Relaxed point defects in Al5O3N3 (Pmm2)

Each is one defect in a periodic cell, named by the atoms that it adds and removes. Nearby atoms may have rearranged, and its site needn't be the most stable one. Unless it was free, the lattice is the bulk crystal's, which may come from another functional.

Al in place of one N atom (Al41N23O24, charge -2), loosely relaxed in r2SCAN:
88
Lattice="-6.1171 0 -8.7376 -6.1171 0 8.7376 -6.1171 9.2857 0" pbc="T T T"
O -7.854 2.882 -7.752
O -10.749 6.4 -7.732
Al -10.714 7.747 -6.544
Al -7.345 1.641 -6.388
N -9.151 1.51 -5.46
N -12.222 7.645 -5.45
N -9.177 7.695 -5.461
O -8.861 4.648 -5.177
Al -9.048 3.053 -4.393
Al -15.275 9.266 -4.359
Al -12.263 9.279 -4.355
Al -9.217 9.282 -4.386
Al -6.266 2.915 -4.308
Al -12.206 6.137 -4.329
Al -9.134 6.173 -4.342
O -4.621 2.752 -3.434
O -10.641 2.878 -3.433
O -10.65 6.341 -3.377
O -13.727 6.356 -3.358
O -7.651 6.476 -3.342
O -7.727 2.891 -3.171
N -13.793 9.167 -3.197
N -10.7 9.173 -3.236
Al -7.635 1.441 -2.166
Al -4.607 1.447 -2.209
Al -10.695 1.582 -2.171
Al -13.732 7.646 -2.112
Al -10.711 7.652 -2.121
Al -7.659 7.807 -2.145
N -9.154 1.536 -1.118
N -6.101 1.507 -1.095
N -12.229 1.604 -1.091
N -3.079 1.557 -1.137
N -15.3 7.694 -1.11
N -9.166 7.722 -1.07
N -6.126 7.734 -1.088
N -12.222 7.587 -1.019
O -12.205 4.547 -0.827
O -9.061 4.692 -0.753
O -6.095 4.629 -0.672
Al -9.067 3.133 -0.079
Al -3.028 0.018 0.036
Al -6.102 3.074 0.006
Al -3.14 3.097 -0.038
Al -15.38 6.18 -0.001
Al -9.153 6.181 0.045
Al -6.142 6.174 0.031
Al -12.208 9.206 0.004
Al -15.265 9.265 -0.02
Al -12.228 0.068 0.055
Al -12.192 3.133 0.196
Al -12.268 5.878 0.271
O -10.486 2.891 0.889
O -7.604 2.849 0.963
O -4.612 2.825 0.986
O -10.641 6.403 1.028
O -7.638 6.429 1.016
O -13.92 6.494 0.977
N -7.624 0.004 1.098
N -1.518 0.009 1.145
N -16.76 9.212 1.051
N -10.691 9.26 1.114
Al -10.822 1.553 2.054
Al -7.672 1.542 2.176
Al -4.548 1.506 2.203
Al -10.679 7.727 2.207
Al -13.781 7.772 2.192
Al -7.629 7.771 2.216
Al -13.146 4.245 2.459
N -9.234 1.557 3.225
N -6.123 1.571 3.249
N -12.234 7.703 3.283
N -9.164 7.684 3.296
O -9.192 4.638 3.719
O -6.023 4.617 3.664
O -12.197 4.651 4.016
Al -6.123 0.026 4.361
Al -9.219 3.073 4.365
Al -6.093 3.092 4.394
Al -9.147 6.168 4.434
Al -12.196 6.265 4.532
O -7.653 2.849 5.317
O -10.658 6.481 5.413
N -7.661 0.026 5.457
N -4.605 0.031 5.47
Al -7.635 1.567 6.572
Al -10.704 7.818 6.594
O -9.25 4.649 8.012

Al in place of one N atom (Al41N23O24, charge -4), loosely relaxed in r2SCAN:
88
Lattice="-6.1171 0 -8.7376 -6.1171 0 8.7376 -6.1171 9.2857 0" pbc="T T T"
O -7.697 2.75 -7.848
O -10.728 6.466 -7.711
Al -10.745 7.85 -6.496
Al -7.513 1.482 -6.383
N -9.244 1.616 -5.477
N -9.173 7.71 -5.465
N -12.229 7.592 -5.447
O -9.128 4.681 -5.088
Al -9.059 0.025 -4.414
Al -3.167 0.023 -4.408
Al -6.125 0.177 -4.446
Al -9.171 3.131 -4.362
Al -12.232 6.131 -4.34
Al -9.198 6.2 -4.335
Al -6.126 2.803 -4.164
O -10.717 2.868 -3.391
O -13.757 6.342 -3.35
O -10.706 6.341 -3.349
O -7.681 6.47 -3.349
O -7.825 2.965 -3.221
O -4.416 2.96 -3.233
N -13.794 9.155 -3.176
N -10.677 9.154 -3.185
Al -7.57 1.481 -2.257
Al -4.668 1.48 -2.263
Al -10.671 1.534 -2.204
Al -7.678 7.801 -2.163
Al -13.736 7.656 -2.119
Al -10.731 7.658 -2.121
N -12.234 1.563 -1.176
N -9.135 1.538 -1.145
N -6.117 1.532 -1.05
N -3.102 1.539 -1.149
N -15.295 7.669 -1.084
N -9.174 7.672 -1.084
N -6.116 7.707 -1.138
N -12.233 7.577 -1.005
O -12.234 4.588 -0.908
O -9.143 4.641 -0.629
O -6.119 4.661 -0.63
Al -12.234 3.1 -0.034
Al -9.151 3.058 -0.017
Al -6.119 3.088 0.011
Al -3.086 3.055 -0.017
Al -12.233 9.218 -0.012
Al -15.284 9.278 -0.034
Al -9.183 9.282 -0.033
Al -15.346 6.176 0.066
Al -9.122 6.18 0.072
Al -6.118 6.21 0.067
Al -12.234 5.897 0.234
O -10.655 2.752 0.89
O -7.635 2.843 0.97
O -4.602 2.845 0.969
O -13.85 6.444 1.016
O -10.621 6.44 1.019
O -7.621 6.474 1.031
N -16.807 9.271 1.012
N -7.659 9.278 1.009
N -13.76 9.27 1.098
N -10.708 9.27 1.099
Al -7.65 1.529 2.177
Al -4.588 1.53 2.176
Al -13.785 7.753 2.203
Al -10.682 7.753 2.204
Al -7.601 7.865 2.247
Al -10.836 1.482 2.338
Al -12.281 4.069 2.414
N -6.119 1.557 3.246
N -9.115 1.612 3.26
N -12.234 7.682 3.283
N -9.176 7.708 3.273
O -6.114 4.595 3.671
O -9.214 4.678 3.652
O -12.23 4.606 4.118
Al -6.115 0.013 4.356
Al -9.179 3.129 4.377
Al -6.116 3.074 4.395
Al -9.149 6.199 4.402
Al -12.231 6.251 4.541
O -7.634 2.867 5.346
N -7.665 0.009 5.432
N -4.567 0.009 5.43
O -10.666 6.469 5.389
Al -7.679 1.534 6.535
Al -10.671 7.802 6.572
O -9.207 4.636 8.104
Al -6.117 0.023 8.71

Al in place of one N atom (Al41N23O24, charge +3, atomic moments summing to 0.4 μB), loosely relaxed in r2SCAN:
88
Lattice="-6.1171 0 -8.7376 -6.1171 0 8.7376 -6.1171 9.2857 0" pbc="T T T"
O -7.645 2.907 -7.733
O -10.706 6.28 -7.536
Al -7.629 1.579 -6.545
Al -10.705 4.728 -6.504
Al -10.705 8.034 -6.486
N -9.172 1.644 -5.481
N -12.254 7.742 -5.482
N -9.156 7.743 -5.483
N -6.164 1.66 -5.417
O -9.383 4.697 -5.269
Al -9.169 0.052 -4.376
Al -6.108 0.057 -4.379
Al -12.241 6.255 -4.35
Al -9.167 6.255 -4.351
Al -9.165 3.142 -4.34
Al -6.125 3.201 -4.318
O -4.588 2.937 -3.376
O -10.706 2.954 -3.412
O -7.681 2.965 -3.368
O -13.74 6.444 -3.407
O -10.704 6.437 -3.41
O -7.667 6.445 -3.408
N -7.643 0.049 -3.27
N -4.588 0.036 -3.263
Al -10.705 1.602 -2.19
Al -7.65 1.594 -2.19
Al -4.588 1.59 -2.194
Al -13.744 7.781 -2.197
Al -10.704 7.78 -2.174
Al -7.664 7.782 -2.197
N -12.234 1.634 -1.121
N -9.176 1.635 -1.121
N -6.109 1.638 -1.099
N -3.067 1.638 -1.1
N -15.295 7.717 -1.135
N -12.235 7.741 -1.103
N -9.172 7.741 -1.103
N -6.112 7.717 -1.134
O -12.227 4.661 -0.647
O -9.186 4.661 -0.646
O -6.048 4.695 -0.626
Al -9.204 0.033 -0.098
Al -6.137 0.041 -0.028
Al -3.036 0.041 -0.028
Al -6.198 3.146 -0.01
Al -2.979 3.145 -0.01
Al -15.228 6.246 -0.002
Al -12.216 6.204 0.047
Al -9.191 6.204 0.046
Al -6.178 6.245 -0.002
Al -12.212 3.128 0.062
Al -9.199 3.128 0.063
O -10.706 2.729 1.019
O -7.649 2.907 1.006
O -13.76 6.473 0.997
O -10.703 6.5 1
O -7.648 6.473 0.997
N -7.705 0.054 1.07
N -4.587 0.099 1.068
N -1.469 0.054 1.07
O -4.588 3.161 1.217
Al -4.588 1.549 2.223
Al -7.664 1.579 2.192
Al -13.757 7.812 2.177
Al -10.704 7.826 2.183
Al -7.652 7.812 2.177
Al -10.706 1.547 2.36
N -12.236 7.788 3.25
N -9.173 7.788 3.25
N -6.121 1.643 3.257
N -9.13 1.659 3.319
O -5.909 4.697 3.47
O -12.333 4.705 3.651
O -9.079 4.706 3.651
Al -9.184 0.056 4.358
Al -6.124 0.052 4.362
Al -6.129 3.142 4.397
Al -9.169 3.201 4.419
Al -12.231 6.239 4.362
Al -9.176 6.239 4.362
O -10.704 6.477 5.314
O -7.614 2.965 5.369
N -7.65 0.049 5.467
N -4.588 0.066 5.454
Al -7.643 1.594 6.547
Al -10.704 7.791 6.522
O -9.249 4.695 8.116
Al -6.086 0.033 8.64

Al in place of one N atom (Al41N23O24, charge +1, atomic moments summing to 0.4 μB), loosely relaxed in r2SCAN:
88
Lattice="-6.1171 0 -8.7376 -6.1171 0 8.7376 -6.1171 9.2857 0" pbc="T T T"
O -7.653 2.926 -7.728
O -10.63 6.131 -7.551
Al -7.63 1.592 -6.542
Al -10.691 4.693 -6.479
Al -10.806 8.158 -6.521
N -9.182 1.648 -5.472
N -9.189 7.724 -5.532
N -6.192 1.723 -5.401
N -12.288 7.706 -5.413
O -9.38 4.672 -5.236
Al -9.16 0.052 -4.377
Al -6.074 0.068 -4.424
Al -9.184 6.27 -4.384
Al -9.172 3.126 -4.307
Al -6.124 3.227 -4.319
Al -12.246 6.238 -4.328
O -10.712 2.924 -3.384
O -7.674 2.995 -3.355
O -4.585 2.959 -3.364
O -13.746 6.422 -3.382
O -10.698 6.427 -3.397
O -7.69 6.448 -3.435
N -7.626 0.061 -3.28
N -4.587 0.047 -3.25
Al -7.638 1.604 -2.196
Al -4.583 1.595 -2.197
Al -13.742 7.788 -2.202
Al -10.701 7.792 -2.18
Al -7.673 7.785 -2.219
Al -10.712 1.558 -2.141
N -15.272 7.682 -1.156
N -6.141 7.685 -1.204
N -12.251 1.602 -1.094
N -3.067 1.631 -1.106
N -9.144 1.667 -1.143
N -6.101 1.66 -1.099
N -12.23 7.745 -1.108
N -9.175 7.745 -1.108
O -12.205 4.646 -0.629
O -9.207 4.66 -0.634
O -6.074 4.749 -0.583
Al -9.301 0.034 -0.108
Al -3.022 0.044 -0.024
Al -6.15 0.051 -0.033
Al -2.97 3.141 -0.027
Al -6.203 3.179 -0.016
Al -15.236 6.212 -0.013
Al -12.213 6.202 0.037
Al -9.18 6.209 0.042
Al -18.189 9.21 -0.014
Al -12.205 3.099 0.067
Al -9.213 3.12 0.067
Al -6.128 6.322 0.068
N -7.718 0.059 1.05
O -10.708 2.731 1.041
O -7.646 2.917 1.002
O -13.75 6.459 0.98
O -10.702 6.506 0.994
O -7.67 6.464 1.008
N -4.592 0.098 1.061
N -1.485 0.081 1.075
O -4.578 3.144 1.205
Al -13.789 7.812 2.149
Al -4.586 1.542 2.218
Al -7.677 1.581 2.181
Al -10.701 7.831 2.178
Al -7.606 7.824 2.162
Al -10.706 1.473 2.38
N -6.121 1.639 3.249
N -12.25 7.797 3.227
N -9.163 7.797 3.237
N -9.105 1.717 3.33
O -5.9 4.668 3.499
O -12.312 4.738 3.659
O -9.073 4.725 3.671
Al -9.239 0.063 4.284
Al -6.137 0.049 4.356
Al -6.124 3.113 4.416
Al -9.157 3.214 4.43
Al -12.237 6.271 4.365
Al -9.171 6.264 4.367
O -10.703 6.5 5.302
N -7.684 0.049 5.43
N -4.59 0.065 5.437
O -7.604 2.964 5.393
Al -10.705 7.806 6.539
Al -7.634 1.567 6.556
O -9.191 4.67 8.039

Al in place of one N atom (Al41N23O24, charge +5, atomic moments summing to 0.4 μB), loosely relaxed in r2SCAN:
88
Lattice="-6.1171 0 -8.7376 -6.1171 0 8.7376 -6.1171 9.2857 0" pbc="T T T"
O -7.639 2.914 -7.748
O -10.705 6.219 -7.525
Al -7.635 1.603 -6.543
Al -10.705 4.662 -6.484
Al -10.704 7.731 -6.451
N -9.168 1.645 -5.472
N -12.244 7.763 -5.484
N -9.165 7.762 -5.485
N -6.138 1.665 -5.423
O -9.379 4.69 -5.26
Al -9.174 0.042 -4.381
Al -6.113 0.065 -4.363
Al -9.173 3.137 -4.326
Al -12.245 6.236 -4.329
Al -9.162 6.236 -4.33
Al -6.147 3.224 -4.24
O -4.589 2.932 -3.355
O -10.706 2.951 -3.395
O -13.752 6.437 -3.411
O -10.704 6.44 -3.415
O -7.655 6.438 -3.412
N -7.646 0.047 -3.273
N -4.588 0.038 -3.274
O -7.692 2.964 -3.346
Al -10.705 1.59 -2.201
Al -7.643 1.587 -2.193
Al -4.589 1.576 -2.182
Al -13.739 7.773 -2.209
Al -10.704 7.779 -2.178
Al -7.669 7.773 -2.209
N -12.227 1.621 -1.113
N -9.183 1.621 -1.112
N -6.112 1.625 -1.097
N -3.065 1.625 -1.098
N -15.31 7.736 -1.105
N -12.239 7.748 -1.108
N -9.169 7.749 -1.108
N -6.099 7.736 -1.105
O -12.257 4.689 -0.715
O -9.152 4.69 -0.716
O -6.037 4.679 -0.661
Al -9.002 0.045 -0.158
Al -0.173 0.045 -0.158
Al -6.103 0.035 -0.025
Al -3.072 0.036 -0.025
Al -6.188 3.14 -0.016
Al -2.988 3.14 -0.018
Al -12.24 3.168 0.01
Al -9.17 3.17 0.009
Al -15.199 6.214 -0.022
Al -12.211 6.206 0.033
Al -9.195 6.207 0.032
Al -6.207 6.214 -0.023
O -10.705 2.849 0.956
O -7.655 2.914 0.99
O -13.758 6.469 0.994
O -10.703 6.482 0.991
O -7.648 6.47 0.994
N -7.666 0.058 1.099
N -4.588 0.086 1.086
N -1.51 0.059 1.098
O -4.589 3.141 1.209
Al -4.589 1.537 2.234
Al -7.659 1.603 2.195
Al -13.74 7.799 2.18
Al -10.704 7.802 2.184
Al -7.668 7.8 2.18
Al -10.706 2.032 2.469
N -6.126 1.645 3.266
N -9.156 1.664 3.314
N -12.233 7.774 3.254
N -9.175 7.774 3.254
O -5.913 4.69 3.478
O -12.304 4.682 3.645
O -9.106 4.682 3.647
Al -6.119 0.042 4.357
Al -9.181 0.065 4.375
Al -6.122 3.137 4.412
Al -12.219 6.224 4.358
Al -9.188 6.224 4.358
Al -9.148 3.223 4.498
O -10.703 6.463 5.328
O -7.603 2.963 5.392
N -7.648 0.047 5.464
N -4.588 0.057 5.457
Al -7.651 1.587 6.545
Al -10.704 7.786 6.514
O -9.256 4.679 8.078

Al in place of one N atom (Al41N23O24, charge -1, atomic moments summing to 0.4 μB), loosely relaxed in r2SCAN:
88
Lattice="-6.1171 0 -8.7376 -6.1171 0 8.7376 -6.1171 9.2857 0" pbc="T T T"
O -7.818 2.846 -7.769
O -10.733 6.399 -7.744
Al -10.71 7.728 -6.543
Al -7.432 1.622 -6.392
N -9.154 1.526 -5.456
N -12.219 7.611 -5.455
N -9.172 7.691 -5.462
O -8.836 4.637 -5.199
Al -9.078 3.064 -4.382
Al -9.126 6.165 -4.35
Al -12.223 9.216 -4.38
Al -15.272 9.269 -4.356
Al -9.206 9.27 -4.371
Al -6.245 2.99 -4.343
Al -12.202 6.116 -4.318
O -4.652 2.74 -3.454
O -10.64 2.883 -3.421
O -10.638 6.337 -3.379
O -13.726 6.369 -3.359
O -7.65 6.463 -3.34
O -7.693 2.858 -3.235
N -13.762 9.204 -3.223
N -10.699 9.175 -3.231
Al -4.615 1.449 -2.201
Al -7.64 1.458 -2.151
Al -10.697 1.585 -2.163
Al -10.703 7.648 -2.121
Al -13.724 7.67 -2.127
Al -7.658 7.794 -2.142
N -9.163 1.548 -1.101
N -6.108 1.519 -1.087
N -12.234 1.616 -1.081
N -3.083 1.555 -1.136
N -15.287 7.706 -1.108
N -9.162 7.711 -1.063
N -6.119 7.73 -1.092
N -12.22 7.598 -1.024
O -12.191 4.601 -0.914
O -6.108 4.627 -0.679
O -9.116 4.654 -0.698
Al -12.229 0.045 0.028
Al -3.03 0.013 0.034
Al -9.124 3.108 -0.005
Al -6.121 3.083 0.021
Al -3.142 3.09 -0.035
Al -15.358 6.181 -0.004
Al -6.133 6.168 0.03
Al -12.208 9.215 0.005
Al -15.268 9.27 -0.009
Al -12.21 3.211 0.12
Al -9.156 6.168 0.057
Al -12.255 5.924 0.201
O -10.589 2.826 0.944
O -7.626 2.849 0.988
O -4.614 2.832 0.991
O -10.655 6.409 1.025
O -7.633 6.43 1.01
O -13.896 6.485 0.992
N -7.625 0.007 1.104
N -1.502 0.02 1.15
N -16.783 9.217 1.062
N -10.688 9.265 1.118
Al -10.791 1.484 2.14
Al -7.66 1.537 2.193
Al -4.557 1.512 2.203
Al -10.68 7.73 2.209
Al -13.772 7.779 2.198
Al -7.625 7.758 2.216
Al -13.169 4.289 2.398
N -9.216 1.549 3.248
N -6.115 1.57 3.262
N -12.23 7.714 3.288
N -9.161 7.69 3.295
O -9.2 4.632 3.724
O -6.012 4.606 3.661
O -12.208 4.696 3.949
Al -6.117 0.026 4.371
Al -9.213 3.073 4.379
Al -6.098 3.091 4.404
Al -9.145 6.167 4.432
Al -12.193 6.286 4.535
O -7.656 2.849 5.329
O -10.654 6.477 5.415
N -7.653 0.018 5.468
N -4.595 0.034 5.478
Al -7.639 1.562 6.575
Al -10.694 7.813 6.595
O -9.219 4.643 8.024

Al in place of one N atom (Al41N23O24, charge -3, atomic moments summing to 0.3 μB), loosely relaxed in r2SCAN:
88
Lattice="-6.1171 0 -8.7376 -6.1171 0 8.7376 -6.1171 9.2857 0" pbc="T T T"
O -7.839 2.839 -7.78
O -10.739 6.412 -7.725
Al -10.712 7.764 -6.534
Al -7.425 1.562 -6.354
N -9.227 1.537 -5.471
N -9.164 7.701 -5.464
N -12.198 7.641 -5.445
O -8.868 4.661 -5.196
Al -6.183 0.095 -4.38
Al -9.055 3.067 -4.407
Al -9.131 6.177 -4.35
Al -15.236 9.279 -4.389
Al -9.218 9.283 -4.375
Al -6.221 2.845 -4.25
Al -12.197 6.143 -4.341
O -10.648 2.883 -3.429
O -10.644 6.327 -3.377
O -13.72 6.352 -3.361
O -7.643 6.467 -3.351
O -4.518 2.862 -3.346
O -7.78 2.949 -3.157
N -13.815 9.163 -3.172
N -10.696 9.158 -3.243
Al -4.643 1.46 -2.253
Al -7.61 1.465 -2.202
Al -10.685 1.578 -2.182
Al -13.733 7.651 -2.117
Al -10.714 7.651 -2.133
Al -7.657 7.795 -2.149
N -3.098 1.547 -1.159
N -9.147 1.539 -1.124
N -6.106 1.518 -1.078
N -12.224 1.605 -1.102
N -15.301 7.686 -1.104
N -9.169 7.695 -1.08
N -6.114 7.724 -1.103
N -12.222 7.576 -1.02
O -12.205 4.554 -0.834
O -9.081 4.679 -0.697
O -6.109 4.646 -0.65
Al -9.099 3.109 -0.054
Al -3.046 0.011 -0.004
Al -12.227 0.059 0.03
Al -6.119 3.079 0.004
Al -3.142 3.075 -0.048
Al -15.372 6.178 0.011
Al -12.218 9.208 -0.014
Al -15.271 9.273 -0.026
Al -9.141 6.185 0.07
Al -6.14 6.191 0.052
Al -12.214 3.136 0.177
Al -12.265 5.882 0.268
O -10.534 2.849 0.907
O -7.619 2.848 0.97
O -4.622 2.83 0.974
O -10.644 6.402 1.034
O -13.906 6.492 0.98
O -7.629 6.468 1.037
N -1.535 0.009 1.068
N -16.77 9.23 1.053
N -13.746 9.285 1.093
N -10.702 9.254 1.098
Al -10.838 1.545 2.145
Al -7.673 1.535 2.177
Al -4.581 1.507 2.181
Al -10.677 7.734 2.204
Al -13.774 7.773 2.192
Al -7.608 7.846 2.243
Al -13.137 4.177 2.488
N -9.2 1.561 3.247
N -6.133 1.564 3.246
N -12.23 7.691 3.283
N -9.169 7.683 3.285
O -9.151 4.645 3.692
O -6.017 4.614 3.661
O -12.198 4.607 4.036
Al -6.113 0.02 4.36
Al -9.187 3.092 4.377
Al -6.083 3.087 4.389
Al -9.132 6.174 4.415
Al -12.189 6.233 4.52
O -7.624 2.852 5.328
O -10.648 6.47 5.398
N -7.649 0.016 5.458
N -4.59 0.027 5.459
Al -7.64 1.559 6.569
Al -10.691 7.811 6.578
O -9.241 4.643 8.036

Al in place of one N atom (Al41N23O24, charge -5, atomic moments summing to 0.3 μB), loosely relaxed in r2SCAN:
88
Lattice="-6.1171 0 -8.7376 -6.1171 0 8.7376 -6.1171 9.2857 0" pbc="T T T"
O -7.846 2.829 -7.777
O -10.737 6.448 -7.704
Al -10.728 7.842 -6.491
Al -7.465 1.488 -6.328
N -9.287 1.565 -5.488
N -9.151 7.698 -5.466
N -12.206 7.558 -5.45
O -8.907 4.679 -5.191
Al -9.034 0.017 -4.432
Al -3.178 0.021 -4.419
Al -6.172 0.134 -4.442
Al -9.05 3.073 -4.428
Al -12.206 6.11 -4.351
Al -9.144 6.192 -4.355
Al -6.207 2.814 -4.194
O -10.649 2.884 -3.421
O -10.655 6.304 -3.37
O -7.646 6.462 -3.357
O -4.421 2.942 -3.296
O -13.725 6.33 -3.348
N -10.691 9.137 -3.201
O -7.839 2.991 -3.132
N -13.807 9.144 -3.142
Al -4.689 1.479 -2.305
Al -7.567 1.474 -2.243
Al -10.669 1.569 -2.191
Al -7.665 7.802 -2.163
Al -13.731 7.644 -2.112
Al -10.724 7.639 -2.132
N -3.113 1.555 -1.176
N -9.129 1.545 -1.138
N -6.106 1.531 -1.052
N -12.22 1.603 -1.121
N -15.305 7.67 -1.107
N -9.175 7.669 -1.092
N -6.115 7.713 -1.128
N -12.226 7.558 -1.01
O -12.193 4.517 -0.786
O -9.08 4.677 -0.66
O -6.11 4.671 -0.621
Al -3.062 0.006 -0.05
Al -3.135 3.069 -0.056
Al -15.276 9.276 -0.052
Al -12.232 0.064 -0.001
Al -9.102 3.092 -0.048
Al -6.117 3.09 0.001
Al -15.382 6.193 0.037
Al -12.228 9.209 -0.029
Al -9.128 6.193 0.091
Al -6.139 6.224 0.08
Al -12.201 3.085 0.224
Al -12.266 5.852 0.305
O -10.511 2.81 0.934
N -1.555 0.005 0.987
O -4.623 2.839 0.966
O -7.611 2.854 0.97
O -10.643 6.397 1.046
O -13.898 6.496 0.98
N -16.778 9.233 1.002
O -7.63 6.498 1.05
N -13.754 9.284 1.086
N -10.708 9.251 1.079
Al -10.846 1.484 2.215
Al -7.668 1.539 2.172
Al -4.599 1.507 2.161
Al -10.673 7.742 2.202
Al -13.779 7.775 2.192
Al -7.592 7.937 2.279
Al -13.13 4.137 2.509
N -6.134 1.549 3.234
N -9.148 1.611 3.248
N -12.229 7.686 3.273
N -9.18 7.687 3.278
O -6.023 4.577 3.659
O -9.126 4.669 3.672
O -12.205 4.588 4.06
Al -6.114 0.015 4.359
Al -9.147 3.118 4.374
Al -6.067 3.056 4.389
Al -9.128 6.193 4.402
Al -12.194 6.224 4.509
O -7.594 2.862 5.34
N -7.666 0.016 5.438
N -4.576 0.025 5.44
O -10.652 6.464 5.388
Al -7.648 1.551 6.562
Al -10.685 7.816 6.563
O -9.243 4.655 8.065

N in place of one O atom (Al80N49O47, charge -1), relaxed in r2SCAN:
176
Lattice="-3.0586 0 13.1064 -9.1757 9.2857 4.3688 -9.1757 -9.2857 4.3688" pbc="T T T"
N -1.529 0.004 1.107
Al -4.586 -1.532 2.204
Al -4.584 1.535 2.204
N -6.116 -1.573 3.273
N -3.057 -1.574 3.276
N -6.115 1.575 3.276
N -3.058 1.576 3.277
O -6.023 -4.632 3.628
O -6.115 4.645 3.701
Al -9.165 -9.26 4.377
Al -9.139 -6.143 4.442
Al -9.183 -3.135 4.398
Al -6.111 -3.132 4.396
Al -6.114 -0.004 4.367
Al -3.053 0.002 4.368
Al -9.173 3.112 4.411
Al -6.114 3.112 4.413
Al -9.174 6.179 4.414
O -7.647 -2.859 5.346
O -10.736 -6.428 5.363
N -7.647 -6.338 5.425
O -10.709 -2.857 5.368
O -4.584 -2.853 5.365
O -10.701 2.849 5.363
O -7.644 2.848 5.366
O -4.587 2.849 5.371
O -10.705 6.437 5.37
O -7.648 6.42 5.375
N -10.701 -0.005 5.471
N -7.644 -0.008 5.471
N -4.585 -0.004 5.473
N -1.532 -0.008 5.484
Al -10.692 -7.737 6.568
Al -7.647 -1.551 6.563
Al -13.766 -1.528 6.578
Al -10.705 -1.54 6.571
Al -4.587 -1.54 6.571
Al -13.763 1.537 6.572
Al -10.701 1.531 6.567
Al -7.645 1.527 6.566
Al -4.585 1.53 6.571
Al -10.7 7.758 6.573
N -15.293 -1.57 7.649
N -12.232 -1.573 7.646
N -9.174 -1.58 7.644
N -6.12 -1.582 7.642
N -15.279 1.572 7.628
N -12.225 1.574 7.635
N -9.172 1.571 7.639
N -6.118 1.57 7.639
N -9.187 -7.737 7.67
N -9.177 7.7 7.652
O -12.244 -4.64 8.075
O -9.198 -4.64 8.098
O -6.094 -4.639 8.099
O -12.187 4.646 8.054
O -9.162 4.638 8.061
O -6.117 4.637 8.06
Al -15.304 0.026 8.743
Al -12.241 0.008 8.737
Al -9.179 -0.002 8.735
Al -6.122 -0.004 8.734
Al -3.06 0.002 8.744
Al -12.23 -6.176 8.783
Al -9.173 -6.189 8.77
Al -15.296 -3.106 8.783
Al -12.239 -3.107 8.786
Al -9.181 -3.108 8.796
Al -6.116 -3.108 8.797
Al -15.332 3.145 8.81
Al -12.233 3.115 8.773
Al -9.176 3.108 8.777
Al -6.119 3.106 8.777
Al -12.23 6.171 8.778
Al -9.176 6.166 8.783
O -10.707 -6.436 9.742
O -13.767 -2.846 9.742
O -10.713 -2.844 9.746
O -7.649 -2.846 9.747
O -7.648 2.847 9.732
O -13.734 2.859 9.729
O -10.699 2.85 9.733
O -10.704 6.43 9.742
N -13.765 0.005 9.844
N -10.707 0.001 9.841
N -7.651 -0.002 9.839
N -4.597 -0.001 9.837
N -16.822 -0.023 9.852
Al -10.703 -7.753 10.942
Al -16.824 -1.537 10.943
Al -13.77 -1.524 10.942
Al -10.711 -1.527 10.946
Al -7.648 -1.528 10.947
Al -4.585 -1.523 10.949
Al -10.711 1.538 10.938
Al -7.652 1.533 10.938
Al -4.59 1.537 10.941
Al -16.823 1.582 10.921
Al -13.777 1.551 10.935
Al -10.706 7.745 10.947
N -12.234 -7.712 12.014
N -15.295 -1.585 12.02
N -12.239 -1.574 12.017
N -9.179 -1.573 12.017
N -6.119 -1.57 12.016
N -15.282 1.55 12.037
N -12.236 1.578 12.013
N -9.181 1.575 12.012
N -6.127 1.573 12.006
N -12.237 7.71 12.019
O -12.233 -4.645 12.436
O -9.172 -4.643 12.438
O -12.227 4.647 12.446
O -9.189 4.646 12.44
Al -15.296 -3.12 13.149
Al -18.352 -0.007 13.111
Al -15.294 -0.006 13.109
Al -12.24 0.005 13.106
Al -9.177 0.004 13.109
Al -6.112 0.008 13.109
Al -15.295 3.097 13.139
Al -9.179 3.112 13.15
Al -6.121 3.112 13.144
Al -12.235 -6.176 13.156
Al -9.174 -6.175 13.155
Al -12.238 -3.113 13.152
Al -9.175 -3.112 13.154
Al -6.114 -3.108 13.152
Al -12.237 3.111 13.151
Al -12.235 6.177 13.161
Al -9.179 6.174 13.16
O -13.77 -6.437 14.097
O -10.705 -6.434 14.103
O -16.823 -2.861 14.111
O -13.767 -2.857 14.106
O -10.707 -2.849 14.104
O -7.644 -2.846 14.103
O -16.822 2.847 14.106
O -13.76 2.848 14.11
O -10.706 2.85 14.108
O -7.655 2.849 14.106
O -13.761 6.443 14.117
O -10.706 6.441 14.116
N -16.823 -0.012 14.221
N -13.762 -0.009 14.219
N -10.707 0 14.211
N -7.646 0.001 14.211
Al -10.705 -7.74 15.328
Al -16.824 -1.543 15.315
Al -13.763 -1.542 15.312
Al -10.706 -1.534 15.311
Al -16.821 1.529 15.306
Al -13.762 1.529 15.307
Al -10.704 1.533 15.311
Al -10.705 7.763 15.318
N -12.249 -7.715 16.366
N -18.353 -1.577 16.389
N -15.292 -1.581 16.385
N -12.234 -1.577 16.382
N -18.349 1.574 16.383
N -15.291 1.573 16.38
N -12.233 1.573 16.382
N -12.234 7.716 16.388
O -12.33 -4.635 16.735
O -15.342 -4.642 16.796
O -15.287 4.646 16.804
O -12.232 4.645 16.806
Al -15.298 -3.118 17.522
Al -18.351 0.002 17.481
Al -15.29 -0.004 17.473
Al -12.232 -0.006 17.473
Al -15.29 3.111 17.514
O -16.825 -2.849 18.483
O -16.815 2.849 18.466
N -19.881 0.004 18.58
N -16.815 -0.002 18.575
